Relaxed structures: Ti3Zr on amorphous HfO2

The learned potential PET-MAD made the oxide and the electrode by melting and quenching. DFT then relaxed the atoms toward forces of 0.1 eV/Å.

A periodic stack of oxide and electrode (Hf42O84Ti48Zr16), relaxed in r2SCAN:
190
Lattice="10.5 0 0 0 10.5 0 0 0 25.2544" pbc="T T T"
O 8.826 2.777 0.131
Hf 3.86 5.387 0.096
Hf 5.417 10.406 0.235
Hf 6.825 6.829 0.831
O 6.872 8.989 0.788
O 1.127 2.011 0.97
O 0.349 7.517 1.119
O 9.043 0.391 1.465
O 0.614 4.47 1.511
O 5.381 5.582 1.491
O 3.477 3.915 1.622
O 2.866 6.407 1.709
O 4.532 9.311 1.746
O 8.478 6.277 1.827
O 1.845 10.001 1.769
O 5.889 0.973 1.983
Hf 10.42 9.329 2.005
Hf 1.927 3.096 2.482
Hf 0.958 6.159 2.535
O 6.464 7.422 2.83
Hf 6.496 9.44 2.895
Hf 8.986 1.689 3.007
O 8.706 8.759 3.133
Hf 4.189 5.469 3.168
Hf 3.202 9.032 3.232
O 1.151 8.038 3.488
O 2.89 1.661 3.569
Hf 4.886 1.712 3.566
O 5.226 3.708 3.688
Hf 8.281 6.81 3.693
O 10.255 0.214 3.816
O 0.264 2.679 3.779
O 2.277 4.84 3.795
O 7.621 0.523 3.916
O 8.133 3.248 3.873
O 10.012 5.599 3.952
O 4.111 7.412 4.026
O 4.864 10.173 4.147
O 2.284 9.801 4.898
Hf 9.696 3.913 5.105
O 7.093 5.933 5.105
O 6.812 8.77 5.056
Hf 8.809 9.752 5.133
Hf 1.318 1.081 5.24
O 9.448 7.78 5.404
Hf 6.204 3.934 5.544
O 4.593 5.35 5.484
O 5.454 1.872 5.566
Hf 1.02 8.245 5.615
Hf 5.494 7.192 5.852
O 2.251 6.782 6.019
O 10.238 2.118 6.229
O 2.493 2.591 6.167
Hf 2.668 4.741 6.229
O 0.1 10.037 6.232
Hf 5.824 10.382 6.299
O 8.087 3.679 6.377
O 0.604 4.606 6.402
O 7.87 0.225 6.659
O 4.522 8.756 6.909
Ti 8.61 7.276 7.176
Ti 4.172 2.263 7.395
Zr 8.636 1.962 7.729
Ti 7.874 4.854 7.933
Zr 1.166 2.428 8.063
Ti 4.966 5.051 8.111
Ti 0.1 5.299 8.096
Zr 2.608 7.255 8.073
Ti 0.685 9.953 8.163
Ti 3.489 10.084 8.23
Ti 8.122 9.518 8.368
Ti 5.598 8.389 8.792
Ti 6.505 3.117 9.128
Ti 5.767 0.529 9.338
Ti 2.505 4.748 9.342
Ti 10.193 7.675 9.334
Ti 7.65 6.724 9.891
Ti 9.692 0.765 10.109
Ti 2.062 0.917 10.33
Zr 9.255 3.916 10.437
Ti 2.202 8.806 10.448
Zr 4.226 2.694 10.573
Ti 4.069 6.649 10.586
Ti 7.4 9.325 10.954
Ti 6.152 4.707 11.153
Ti 1.385 3.345 11.428
Ti 1.208 6.324 11.454
Ti 10.174 8.961 11.667
Zr 4.513 10.082 11.733
Zr 7.225 1.767 11.815
Zr 6.1 7.28 12.344
Zr 8.944 6.524 12.546
Ti 3.659 4.765 12.591
Ti 10.098 1.514 12.678
Ti 1.722 10.087 12.876
Ti 3.199 7.65 13.062
Ti 7.455 4.24 13.443
Ti 10.253 4.16 13.382
Ti 8.386 9.928 13.618
Zr 2.252 2.158 13.922
Ti 5.402 2.372 14.002
Zr 5.647 9.326 14.458
Ti 2.002 5.244 14.559
Zr 0.398 7.703 14.668
Zr 5.37 5.774 14.915
Zr 8.296 2.123 14.982
Ti 7.951 7.628 15.162
Ti 3.031 10.046 15.266
Zr 0.042 0.259 15.659
Ti 8.841 5.171 15.783
Ti 3.099 7.349 15.756
Ti 3.601 3.375 15.972
Ti 0.699 3.394 16.119
Ti 5.125 1.027 16.465
Ti 7.819 10.059 16.473
Ti 6.259 3.555 16.655
Ti 2.279 1.243 17.25
Ti 4.787 8.972 17.186
Ti 0.743 6.126 17.291
Ti 6.703 6.492 17.354
Ti 1.551 8.967 17.417
Ti 4.03 5.441 17.606
Ti 9.244 8.044 17.66
Zr 9.04 3.143 17.935
O 6.215 2.079 18.112
O 8.261 9.924 18.517
Hf 4.342 2.604 18.894
O 7.798 7.123 18.862
O 5.467 8.867 19.034
Hf 10.098 0.09 19.107
Hf 6.393 0.175 19.114
Hf 1.302 3.535 19.106
O 5.317 6.206 19.115
O 3.232 4.402 19.243
O 0.802 5.61 19.18
O 2.455 1.726 19.276
O 1.567 9.654 19.445
O 10.129 2.096 19.683
Hf 9.355 6.04 19.733
O 8.447 4.193 19.845
O 9.927 8.205 19.96
O 4.807 0.842 20.341
O 5.482 3.748 20.258
Hf 6.41 7.596 20.316
Hf 1.436 7.8 20.541
O 7.402 1.281 20.565
Hf 2.983 0.206 20.696
Hf 4.275 5.359 20.734
Hf 7.165 3.189 21.003
O 7.101 9.342 21.104
O 1.192 3.407 21.221
O 2.505 6.231 21.175
O 10.053 0.083 21.268
O 3.161 8.829 21.401
O 8.089 6.879 21.459
O 10.45 5.98 21.592
O 5.133 6.945 21.769
Hf 10.295 2.038 21.883
Hf 9.178 8.72 21.944
O 3.591 4.192 22.225
O 2.67 1.23 22.342
O 0.703 8.404 22.338
Hf 6.759 0.42 22.445
O 7.355 4.44 22.522
Hf 1.551 4.957 22.54
O 5.74 2.262 22.634
O 8.334 2.007 22.743
O 10.05 3.839 23.038
Hf 8.926 5.713 23.097
Hf 4.026 8.038 23.228
O 8.323 9.973 23.311
Hf 3.842 2.582 23.399
O 5.283 9.707 23.463
O 9.257 7.614 23.72
O 0.308 1.456 23.888
O 2.622 6.507 23.862
Hf 7.04 3.381 24.233
O 2.21 3.723 24.243
O 0.292 5.663 24.278
O 2.516 9.048 24.337
Hf 0.774 7.713 24.36
O 5.085 3.824 24.617
O 5.071 6.979 24.648
Hf 8.992 0.747 24.73
O 6.869 1.14 24.659
O 7.65 5.317 24.761
O 3.734 1.103 24.973
Hf 0.242 3.539 25.008
Hf 1.84 0.325 25.114
O 0.021 9.697 25.128

A periodic stack of oxide and electrode (Hf42O84Ti48Zr16), relaxed in r2SCAN:
190
Lattice="10.5 0 0 0 10.5 0 0 0 25.1724" pbc="T T T"
O 4.554 0.831 0.012
Hf 7.41 0.047 0.234
O 9.232 7.899 0.377
O 0.951 5.417 0.457
O 6.995 1.958 0.563
Hf 2.362 7.103 0.738
O 3.487 8.833 1.016
O 4.583 3.126 1.211
O 2.447 0.966 1.519
O 4.12 6.331 1.458
O 6.878 6.921 1.55
O 9.427 3.164 1.677
Hf 5.315 8.213 1.651
O 8.793 10.412 1.728
Hf 0.336 1.299 1.889
Hf 4.362 1.22 2.077
O 6.027 10.165 2.088
O 6.562 4.559 2.208
Hf 0.179 4.707 2.185
O 1.146 7.173 2.371
Hf 9.804 8.313 2.362
Hf 4.445 4.612 2.579
O 9.209 6.136 2.553
O 1.153 2.937 2.723
Hf 7.678 3.004 2.731
O 0.618 10.073 2.907
O 2.469 5.083 3.16
O 8.126 8.46 3.402
O 6.171 1.748 3.509
Hf 7.25 6.207 3.486
O 3.788 2.746 3.58
O 5.565 7.811 3.643
O 3.685 0.103 3.739
Hf 7.5 10.398 3.66
O 8.83 1.47 3.908
O 8.096 4.262 4.216
O 5.338 5.189 4.314
O 0.345 4.776 4.352
Hf 1.506 6.62 4.445
O 0.107 8.162 4.398
Hf 2.078 3.431 4.574
Hf 1.745 10 4.656
O 2.751 8.17 4.763
O 1.169 1.538 4.99
Hf 4.688 1.389 5.118
O 6.009 10.21 5.148
O 8.204 6.6 5.324
Hf 4.659 8.652 5.3
O 8.404 10.023 5.574
Hf 9.355 4.914 5.738
O 2.679 5.357 5.67
Hf 9.74 1.158 5.861
O 3.711 2.99 6.019
Hf 9.303 8.204 6.054
O 3.427 10.411 6.107
Hf 4.706 5.074 6.277
O 0.248 6.535 6.287
O 5.175 7.037 6.341
O 0.421 9.902 6.274
O 9.325 3.007 6.586
O 6.272 4.089 7.102
Ti 6.851 10.313 7.063
Ti 1.95 5.238 7.549
Ti 4.074 10.353 7.939
Ti 5.835 2.423 8.044
Zr 2.78 2.564 7.977
Ti 10.358 3.562 8.255
Ti 10.342 6.367 8.292
Zr 5.391 7.828 8.34
Zr 7.542 5.158 8.457
Zr 0.293 9.969 8.48
Zr 8.431 1.662 8.822
Ti 2.603 7.158 9.337
Zr 8.368 8.212 9.314
Ti 4.326 4.874 9.459
Ti 5.982 0.074 9.853
Ti 1.844 4.303 10.162
Ti 1.047 1.74 10.255
Ti 2.596 9.974 10.264
Ti 4.053 2.245 10.57
Ti 7.043 3.438 10.764
Zr 9.65 5.203 10.812
Ti 0.786 7.911 10.971
Zr 9.001 10.383 11.088
Zr 6.378 6.246 11.179
Ti 4.395 8.583 11.325
Zr 3.104 5.968 12.016
Ti 6.871 8.98 12.136
Ti 6.351 1.297 12.331
Zr 9.55 2.539 12.328
Ti 0.771 10.452 12.412
Ti 3.558 0.436 12.734
Ti 5.211 3.923 12.695
Ti 9.29 7.773 12.674
Ti 2.028 3.145 12.827
Ti 8.147 5.005 13.379
Ti 0.654 5.892 13.365
Ti 2.175 8.549 13.712
Zr 4.703 7.248 13.848
Zr 8.504 0.163 14.165
Ti 5.548 10.039 14.33
Ti 1.076 0.912 14.486
Ti 7.047 2.687 14.613
Ti 4.424 2.234 14.681
Ti 10.341 3.598 14.81
Ti 2.764 4.962 15.088
Zr 7.413 7.741 15.069
Ti 10.291 8.852 15.149
Ti 5.852 5.064 15.258
Ti 9.626 6.178 15.626
Ti 3.313 10.317 15.875
Ti 1.835 7.383 16.402
Zr 2.208 2.426 16.537
Ti 9.789 1.641 16.57
Zr 4.823 8.08 16.595
Ti 5.971 0.702 16.749
Ti 8.181 4.024 16.66
Ti 8.37 9.696 17.142
Ti 5.497 3.524 17.316
Ti 0.876 4.837 17.293
Ti 0.924 10.06 17.368
Ti 6.879 6.125 17.677
Ti 3.523 5.726 17.84
Ti 9.977 7.632 17.874
O 9.193 2.825 18.24
O 2.429 2.492 18.649
O 5.477 7.386 18.574
O 5.519 2.022 18.723
Hf 3.656 0.845 18.945
Hf 7.67 1.589 18.859
O 5.116 4.677 19.035
Ti 2.619 8.519 19.009
O 8.361 8.849 19.077
Hf 6.234 9.28 19.218
O 1.517 0.02 19.326
Hf 0.519 2.095 19.281
O 0.323 4.312 19.319
Hf 8.752 4.603 19.455
O 7.366 6.153 19.643
O 3.237 6.586 19.62
O 4.177 9.539 19.749
O 9.943 6.983 19.861
Hf 10.278 9.487 20.032
Hf 1.299 6.002 20.074
O 9.387 0.888 20.278
O 6.748 0.418 20.399
O 7.537 3.223 20.418
Hf 5.183 6.363 20.38
Hf 5.402 3.166 20.588
O 1.564 8.16 20.696
O 3.855 1.951 20.875
Hf 8.281 7.184 21.202
O 6.353 8.098 21.15
O 1.021 2.112 21.286
O 4.082 4.509 21.418
O 8.987 5.211 21.528
O 8.951 9.145 21.67
O 1.579 4.972 21.806
O 6.31 5.387 21.882
Hf 7.934 0.568 22.001
O 4.135 7.191 22.04
Hf 2.593 3.051 22.163
O 6.17 2.606 22.531
O 8.891 2.262 22.71
Hf 7.778 4.008 22.682
Hf 2.213 8.082 22.665
O 0.799 9.862 22.662
O 0.264 7.128 22.815
Hf 5.56 8.627 23.129
Hf 0.3 1.377 23.18
O 6.473 10.439 23.189
Hf 4.556 5.452 23.268
O 8.015 7.524 23.273
O 2.443 1.354 23.393
O 3.677 9.297 23.422
O 0.857 3.299 23.611
Hf 0.486 5.217 23.648
O 3.792 3.672 23.83
Hf 9.845 8.682 23.751
O 8.914 0.016 23.931
O 2.669 6.375 23.949
O 8.961 5.053 24.153
O 5.616 6.87 24.203
O 6.417 4.508 24.317
Hf 5.385 2.607 24.557
O 1.382 8.589 24.734
Hf 7.54 6.412 24.909
Hf 2.608 10.498 24.872
O 0.553 0.805 25.145
O 6.328 8.896 25.111

A periodic stack of oxide and electrode (Hf42O84Ti48Zr16), relaxed in r2SCAN:
190
Lattice="10.5 0 0 0 10.5 0 0 0 25.094" pbc="T T T"
Hf 2.841 10.002 0.006
O 0.974 0.539 0.207
O 6.165 0.616 0.4
Hf 1.079 4.471 0.435
Hf 6.683 9.233 0.761
O 10.168 6.288 0.999
O 7.536 5.188 1.178
O 8.171 2.081 1.336
O 10.219 3.442 1.405
O 2.094 6.047 1.411
O 4.707 6.048 1.373
O 2.888 8.459 1.419
O 5.043 2.629 1.528
O 7.82 7.685 1.462
O 2.718 3.529 1.627
O 3.437 0.418 1.705
Hf 10.113 0.983 1.686
Hf 0.853 7.744 1.918
O 5.421 8.541 2.161
O 10.259 9.471 2.188
Hf 6.377 1.385 2.368
Hf 8.476 3.913 2.405
O 7.538 10.142 2.489
Hf 6.343 6.659 2.556
O 1.085 1.615 2.8
Hf 3.453 5.196 2.876
Hf 3.233 1.971 3.068
Hf 3.684 9.323 3.114
O 2.068 8.068 3.604
O 5.033 0.706 3.71
O 7.34 2.605 3.712
O 7.113 5.091 3.675
O 4.396 3.605 3.835
O 9.974 7.383 3.787
Hf 8.787 9.203 3.844
O 9.438 0.806 3.918
O 9.649 4.55 3.921
O 4.758 6.291 3.98
O 1.904 5.455 4.15
O 7.455 7.651 4.098
O 2.608 0.185 4.159
Hf 0.854 0.868 4.817
O 2.188 2.67 4.877
O 4.631 8.787 4.851
Hf 8.467 6.063 5.05
Hf 6.01 4.035 5.18
Hf 0.736 4.224 5.18
Hf 1.003 7.507 5.245
O 0.218 9.452 5.346
Hf 8.283 1.805 5.533
O 7.556 10.27 5.468
O 10.247 2.46 5.748
Hf 5.363 10.424 5.775
O 8.014 3.928 5.939
Hf 4.645 7.103 5.949
O 6.131 2.045 5.979
O 6.479 5.997 6.034
O 10.387 5.898 6.077
O 2.678 7.038 6.332
O 3.783 0.927 6.482
O 4.42 4.527 6.453
Hf 3.239 2.866 6.814
O 1.473 3.872 7.149
Ti 0.18 9.604 7.4
Ti 7.902 9.736 7.403
Ti 0.298 2.136 7.703
Ti 7.059 6.963 7.667
Ti 8.035 4.001 7.902
Ti 6.133 1.954 8.022
Zr 9.733 6.771 8.021
Ti 2.256 7.742 8.072
Zr 2.988 0.123 8.28
Ti 5.212 4.644 8.326
Zr 5.371 8.897 8.621
Ti 8.584 1.482 9.074
Zr 1.945 4.453 9.264
Ti 4.052 2.493 9.66
Ti 4.018 6.644 9.904
Ti 7.931 8.466 9.866
Ti 7.643 5.664 9.961
Ti 1.344 1.724 10.264
Ti 9.781 3.863 10.329
Zr 10.285 9.864 10.402
Zr 0.885 6.939 10.452
Zr 6.235 0.417 10.588
Ti 6.893 3.104 10.641
Ti 2.939 9.254 11.134
Zr 4.297 4.268 11.86
Ti 8.904 7.132 11.906
Zr 6.11 6.872 12.02
Ti 3.675 1.256 12.22
Ti 9.175 1.977 12.182
Ti 1.379 3.204 12.422
Ti 3.116 6.784 12.427
Ti 0.988 0.463 12.795
Ti 7.933 4.421 12.795
Zr 8.068 9.819 12.757
Ti 0.068 5.336 12.888
Ti 0.826 8.013 12.862
Ti 5.213 9.481 12.906
Ti 6.494 1.873 13.251
Ti 2.845 9.483 14.112
Ti 2.674 4.821 14.395
Ti 5.605 4.029 14.639
Zr 8.391 6.545 14.673
Ti 0.037 1.985 14.795
Zr 9.953 9.205 14.786
Zr 4.514 6.971 14.891
Zr 3.137 2.042 14.969
Ti 5.241 0.31 15.435
Ti 1.344 7.322 15.449
Ti 8.287 3.855 15.534
Ti 0.396 4.586 15.543
Ti 7.999 0.747 15.57
Ti 6.868 8.662 15.642
Zr 1.215 10.453 16.714
Ti 6.355 5.738 16.797
Ti 6.366 2.547 17.038
Ti 4.063 4.056 17.04
Ti 2.365 6.191 17.139
Ti 3.919 8.762 17.065
Ti 1.571 2.686 17.185
Ti 9.648 5.836 17.423
Ti 9.009 9.191 17.453
Ti 6.415 10.202 17.787
Ti 3.762 0.984 17.899
Zr 9.352 2.438 17.888
O 4.766 2.626 18.302
O 0.126 9.909 18.532
O 0.891 6.194 18.568
O 6.535 6.255 18.731
O 3.106 7.593 18.822
O 7.31 2.514 18.871
O 9.205 7.736 18.861
O 9.48 4.441 19.038
Hf 0.839 8.102 19.209
O 2.198 2.725 19.306
Hf 4.434 6.026 19.309
Hf 1.055 4.407 19.409
Hf 7.492 4.533 19.478
O 7.299 10.077 19.534
Hf 7.317 7.921 19.725
Hf 1.081 0.925 19.764
O 3.504 0.784 19.951
O 9.626 1.496 20.002
Hf 3.857 9.217 19.961
Hf 4.116 3.14 20.168
O 2.97 5.063 20.541
O 5.207 7.646 20.537
O 5.594 4.609 20.555
O 1.831 9.296 20.594
Hf 7.532 1.438 20.651
O 8.077 6.067 20.839
O 5.529 1.823 21.114
O 0.35 7.248 21.146
O 7.806 3.412 21.323
O 0.55 4.45 21.399
O 1.692 1.592 21.69
O 7.355 8.517 21.694
O 4.609 9.72 21.856
Hf 9.686 5.808 22.097
Hf 3.709 1.025 22.163
O 3.744 3.256 22.341
Hf 6.484 4.474 22.531
O 7.588 0.636 22.583
Hf 2.332 4.82 22.556
Hf 5.559 8.041 22.633
O 10.335 10.041 22.591
Hf 1.2 8.392 22.694
O 2.747 6.925 22.854
O 5.441 6.104 22.998
Hf 8.557 9.349 23.114
O 2.324 10.108 23.117
Hf 0.679 1.368 23.438
O 9.638 7.548 23.402
O 8.159 5.246 23.459
O 0.62 5.332 23.722
O 9.47 2.188 23.893
O 6.097 3.136 24.012
O 3.87 1.194 24.205
O 1.771 2.998 24.178
O 7.101 8.104 24.152
Hf 7.615 1.653 24.381
O 3.293 4.928 24.446
O 4.507 8.595 24.459
O 1.497 8.214 24.745
Hf 4.068 3.043 24.922
O 8.496 10.243 24.932
Hf 8.509 6.524 25.05
Hf 3.381 6.918 25.003

A periodic stack of oxide and electrode (Hf42O84Ti48Zr16), relaxed in r2SCAN:
190
Lattice="10.5 0 0 0 10.5 0 0 0 25.0571" pbc="T T T"
O 4.518 0.074 0.107
Hf 5.427 4.22 0.093
O 8.71 8.29 0.068
Hf 2.946 1.476 0.274
Hf 3.168 6.974 0.44
Hf 7.106 7.025 0.587
O 1.015 0.91 0.71
O 6.919 10.279 1.049
O 8.999 5.988 1.103
O 5.171 7.665 1.149
O 8.824 2.722 1.341
O 3.957 5.269 1.341
O 1.456 6.194 1.36
O 2.904 8.688 1.437
O 2.543 2.843 1.749
O 6.649 5.239 1.707
O 0.3 9.141 1.665
Hf 4.917 9.613 1.833
Hf 6.986 1.797 1.861
O 5.236 2.971 1.894
Hf 8.836 9.439 1.949
O 3.273 0.514 2.243
Hf 8.691 4.527 2.417
O 7.486 7.995 2.435
Hf 2.185 4.628 2.468
O 0.12 3.96 2.916
Hf 1.818 9.69 2.871
O 8.398 0.594 2.994
O 5.626 0.773 3.231
Hf 5.143 4.858 3.168
Hf 3.839 2.238 3.395
O 7.287 3.314 3.37
O 4.318 9.057 3.774
O 3.213 5.814 3.915
O 1.129 0.771 3.955
O 9.351 8.812 4.077
O 8.589 5.58 4.182
Hf 0.289 2.523 4.343
O 2.263 3.345 4.314
Hf 7.617 7.343 4.306
O 5.715 6.576 4.374
O 1.898 8.652 4.62
O 5.12 3.494 4.709
Hf 8.489 0.122 5.034
O 8.928 2.164 5.03
Hf 3.864 7.466 4.987
O 6.955 9.184 5.015
O 0.632 6.29 5.139
O 3.588 1.122 5.309
Hf 5.159 10.314 5.258
Hf 7.03 3.07 5.446
Hf 2.062 4.951 5.593
O 6.69 1.128 5.782
Hf 0.153 8.253 5.755
O 0.267 3.807 5.912
O 10.278 10.416 5.974
Ti 1.79 0.085 6.141
Hf 9.582 5.509 6.332
O 8.478 7.354 6.277
O 4.983 8.429 6.391
O 7.902 4.415 6.622
O 3.255 6.279 6.551
Ti 6.847 8.579 7.04
Zr 3.571 2.203 7.286
O 0.188 6.96 7.54
Ti 0.842 3.279 7.803
Ti 9.73 0.006 7.881
Ti 6.779 0.737 7.866
Zr 4.311 9.271 8.285
Ti 9.062 7.866 8.355
Ti 8.251 4.034 8.519
Zr 3.167 5.383 8.46
Zr 1.407 8.466 8.647
Ti 1.613 0.837 8.879
Ti 5.889 3.103 9.08
Ti 0.234 5.495 9.085
Ti 6.115 6.172 9.358
Ti 6.777 8.931 9.83
Ti 4.402 1.027 9.926
Ti 2.387 3.023 10.05
Zr 9.696 2.236 10.265
Ti 8.585 6.683 10.54
Ti 3.76 7.332 10.638
Zr 9.765 9.635 10.658
Ti 4.71 4.461 10.896
Ti 6.936 1.275 10.993
Ti 0.92 7.047 11.298
Ti 7.413 4.354 11.398
Zr 2.285 9.825 11.418
Ti 6.223 6.961 11.886
Ti 10.217 4.614 11.966
Ti 2.432 4.819 12.09
Ti 5.197 9.804 12.053
Ti 4.537 2.058 12.453
Ti 7.705 9.357 12.649
Zr 1.531 1.966 12.659
Ti 9.357 0.963 13.003
Ti 8.685 6.776 13.108
Ti 0.318 8.748 13.28
Ti 2.911 7.187 13.435
Ti 7.121 2.526 13.46
Zr 5.091 4.908 13.65
Ti 3.463 9.692 14.191
Ti 0.327 6.06 14.396
Ti 9.946 3.336 14.456
Ti 6.048 0.175 14.609
Ti 2.244 3.868 14.841
Zr 6.058 7.758 14.783
Ti 7.747 5.099 14.932
Ti 3.664 1.616 15.108
Ti 8.904 8.928 15.126
Zr 0.917 0.263 15.188
Zr 8.413 1.309 15.881
Ti 3.707 5.936 15.866
Zr 5.943 3.081 15.954
Ti 0.947 8.094 16.072
Ti 0.582 2.399 16.968
Zr 1.182 5.253 17.048
Ti 8.906 6.931 16.976
Zr 3.759 8.562 16.951
Ti 6.223 5.849 17.169
Ti 8.703 4.002 17.307
Ti 5.005 0.848 17.366
Ti 3.347 3.322 17.437
Zr 6.997 9.187 17.431
Ti 2.493 0.661 17.704
O 9.354 1.767 17.928
O 0.081 8.006 17.928
Hf 10.037 10.139 18.016
Hf 7.477 1.606 18.881
O 7.751 3.611 18.998
O 3.47 7.997 18.962
O 1.62 5.708 19.106
O 5.835 5.694 19.061
Hf 3.818 5.999 19.224
O 6.08 8.62 19.198
O 5.531 0.758 19.339
O 3.372 3.92 19.414
O 8.329 10.135 19.437
O 8.508 7.266 19.522
O 2.863 0.432 19.607
Hf 0.019 6.874 19.658
Hf 1.217 3.739 20.005
Hf 7.684 5.335 20.049
Hf 4.366 9.495 20.012
O 0.351 0.055 20.169
Hf 4.178 2.154 20.206
O 9.788 5.103 20.373
Hf 7.398 8.568 20.694
O 7.577 1.607 20.968
O 10.312 2.674 20.999
O 0.72 7.754 21.174
Hf 9.41 0.798 21.349
O 2.407 2.453 21.345
O 3.838 6.395 21.292
O 6.944 6.696 21.434
Hf 1.946 0.288 21.552
O 5.23 3.114 21.589
O 2.888 8.992 21.62
O 4.13 0.584 21.68
O 1.503 4.883 21.715
O 5.524 8.805 21.651
O 7.771 4.224 21.866
O 8.393 9.605 22.174
Hf 2.137 7.056 22.346
Hf 9.692 4.271 22.38
Hf 6.803 2.476 22.643
O 0.251 0.2 22.803
Hf 5.453 6.716 22.77
O 9.809 6.196 22.962
Hf 2.805 3.862 23.051
O 6.277 0.548 23.25
O 8.974 2.187 23.152
Hf 4.495 9.821 23.227
O 4.454 5.074 23.5
O 3.816 7.766 23.664
O 2.503 10.488 23.753
O 2.072 5.63 24
O 6.344 8.31 23.983
O 1.552 2.664 24.05
Hf 7.651 9.831 24.053
O 6.623 5.724 24.212
O 1.205 7.906 24.182
O 4.072 2.819 24.349
O 10.111 4.214 24.46
Hf 0.659 9.788 24.597
O 6.749 2.78 24.761
Hf 0.007 6.199 24.794
Hf 10.1 2.228 24.872
O 9.263 0.212 25.051

A periodic stack of oxide and electrode (Hf42O84Ti48Zr16), relaxed in r2SCAN:
190
Lattice="10.5 0 0 0 10.5 0 0 0 25.6547" pbc="T T T"
Hf 6.202 3.766 0.018
Hf 2.43 4.567 0.335
Hf 4.633 9.948 0.254
Hf 1.303 1.264 0.426
O 8 5.051 0.594
Hf 10.389 8.492 0.8
Hf 7.886 0.989 0.865
O 9.82 1.746 0.945
O 5.902 1.878 0.899
O 0.189 4.656 1.167
O 1.169 9.959 1.359
O 1.446 7.493 1.643
O 8.907 9.744 1.627
O 6.917 7.122 1.728
O 6.354 10.037 1.755
O 5.715 4.436 1.917
O 3.937 9.144 2.007
O 1.497 2.267 2.198
O 7.846 2.828 2.222
O 2.519 5.217 2.151
O 9.574 7.237 2.222
Hf 7.469 5.233 2.625
Hf 9.919 2.968 2.685
Hf 5.564 2.612 2.865
Hf 0.749 5.881 2.859
Hf 7.985 8.387 2.893
O 4.01 1.162 3.05
Hf 2.19 8.918 2.966
O 9.307 4.791 3.361
Hf 5.215 10.057 3.482
O 1.414 0.06 3.965
Hf 2.356 2.199 3.966
O 3.999 3.419 3.999
O 6.398 1.244 4.093
O 1.003 3.837 4.096
O 7.663 6.647 4.105
O 9.352 1.743 4.172
O 1.337 7.459 4.176
O 6.739 4.084 4.444
O 6.764 9.075 4.357
O 3.75 8.999 4.533
O 9.398 8.935 4.856
Hf 10.331 0.31 5.175
Hf 7.468 2.295 5.575
Hf 4.769 4.287 5.684
Hf 8.214 5.518 5.665
O 10.262 5.854 5.734
O 1.254 1.874 5.807
O 4.938 6.289 5.951
O 9.013 3.609 6.139
Hf 0.421 7.71 6.064
O 8.381 0.541 6.344
O 5.545 2.477 6.337
Hf 0.712 3.939 6.335
O 2.785 4.244 6.327
Hf 4.144 8.051 6.281
Hf 7.649 9.05 6.274
O 5.646 9.411 6.67
O 7.361 7.057 6.802
O 2.288 7.529 6.795
O 0.572 9.801 6.834
Ti 5.921 5.782 7.836
Zr 1.575 0.993 7.861
Ti 8.448 3.894 8.086
Ti 5.804 2.996 8.186
Ti 3.158 4.325 8.28
Zr 8.53 1.172 8.501
Zr 5.344 9.85 8.706
Ti 7.962 7.285 8.77
Zr 10.278 8.98 8.78
Zr 2.271 6.992 8.895
Ti 10.147 5.83 9.362
Zr 0.607 3.332 9.502
Ti 5.04 7.173 10.063
Zr 3.237 1.993 10.249
Ti 7.058 4.898 10.169
Zr 2.729 9.575 10.345
Ti 7.796 9.853 10.438
Ti 0.155 0.565 10.493
Ti 6.079 1.414 10.562
Ti 4.336 4.483 10.775
Ti 8.61 2.454 11.103
Ti 1.76 5.273 11.461
Ti 7.747 7.496 11.606
Zr 0.273 7.771 11.566
Ti 5.244 9.405 11.717
Ti 6.544 3.51 12.325
Zr 9.335 5.03 12.354
Ti 3.2 7.477 12.381
Zr 1.167 2.322 12.545
Ti 5.475 6.204 12.601
Ti 7.036 0.783 12.971
Ti 4.306 1.237 12.994
Ti 1.848 9.995 13.041
Ti 9.533 10.061 13.055
Ti 3.438 4.339 13.565
Ti 6.502 8.669 13.919
Ti 8.875 7.491 14.095
Ti 8.683 2.662 14.198
Ti 1.489 6.339 14.295
Ti 5.568 3.058 14.524
Ti 0.722 3.73 14.655
Ti 6.889 5.507 14.677
Ti 3.779 9.065 14.719
Ti 0.449 0.898 15.087
Ti 2.894 2.127 15.126
Ti 0.621 8.689 15.263
Ti 4.37 6.628 15.419
Ti 9.454 5.234 15.453
Ti 5.466 0.613 15.61
Zr 8.526 10.174 15.678
Ti 7.183 7.616 16.337
Ti 4.058 4.155 16.46
Ti 7.091 3.3 16.584
Ti 2.572 10.332 16.673
Ti 1.433 4.945 16.942
Zr 9.711 2.907 17.364
Ti 9.923 7.089 17.417
Zr 2.298 7.725 17.584
Ti 5.568 5.982 17.727
Ti 2.038 2.282 17.81
Zr 5.042 9.104 17.779
Ti 0.135 9.831 17.772
Zr 7.353 0.651 18.003
Ti 4.958 2.127 18.035
O 5.893 4.069 17.961
O 1.058 6.096 18.59
O 3.283 1.514 19.275
O 5.162 7.154 19.284
Hf 7.328 7.466 19.292
O 9.403 3.716 19.393
O 9.265 7.158 19.37
Hf 7.384 3.526 19.643
Hf 2.326 10.234 19.731
Hf 0.748 4.354 19.797
O 7.046 9.463 19.778
O 0.062 9.711 19.838
O 2.461 8.075 19.884
O 7.722 1.42 19.956
O 4.362 9.687 19.988
O 5.371 2.767 20.052
Hf 0.508 7.56 20.188
O 7.149 5.622 20.461
Hf 5.653 0.695 20.59
O 1.292 2.589 20.716
Hf 3.405 2.996 20.778
O 2.703 4.896 20.82
Hf 8.783 10.223 20.787
Hf 4.207 7.722 20.925
O 0.395 5.843 21.406
O 1.925 0.094 21.792
O 7.58 3.46 21.781
O 4.29 1.498 21.95
O 7.016 0.452 22.115
O 9.578 1.015 22.052
O 4.866 5.991 22.143
O 0.466 8.328 22.101
O 8.499 8.792 22.248
Hf 6.771 5.277 22.425
O 5.081 8.762 22.407
O 2.815 7.376 22.507
Hf 0.857 1.804 22.61
Hf 2.075 5.404 22.715
O 2.646 3.232 22.865
Hf 8.027 2.038 23.165
O 6.831 7.229 23.283
Hf 9.747 7.267 23.335
Hf 1.857 9.21 23.35
O 9.884 3.003 23.363
Hf 6.843 9.368 23.45
O 5.932 3.09 23.674
O 8.459 5.501 23.753
Hf 4.544 7.177 23.906
Hf 4.249 2.019 23.961
O 0.462 5.573 24.028
O 5.368 0.338 24.216
O 1.011 0.453 24.163
O 3.06 5.819 24.513
O 7.943 0.296 24.614
O 0.641 8.186 24.566
O 3.397 8.803 24.663
O 5.726 5.587 24.777
Hf 9.737 4.194 25.017
O 8.8 7.977 25.018
O 8.016 2.847 25.067
O 1.235 3.109 25.136
O 5.855 8.39 25.157
Hf 7.262 6.776 25.396
O 4.058 3.489 25.526
O 3.274 0.961 25.553
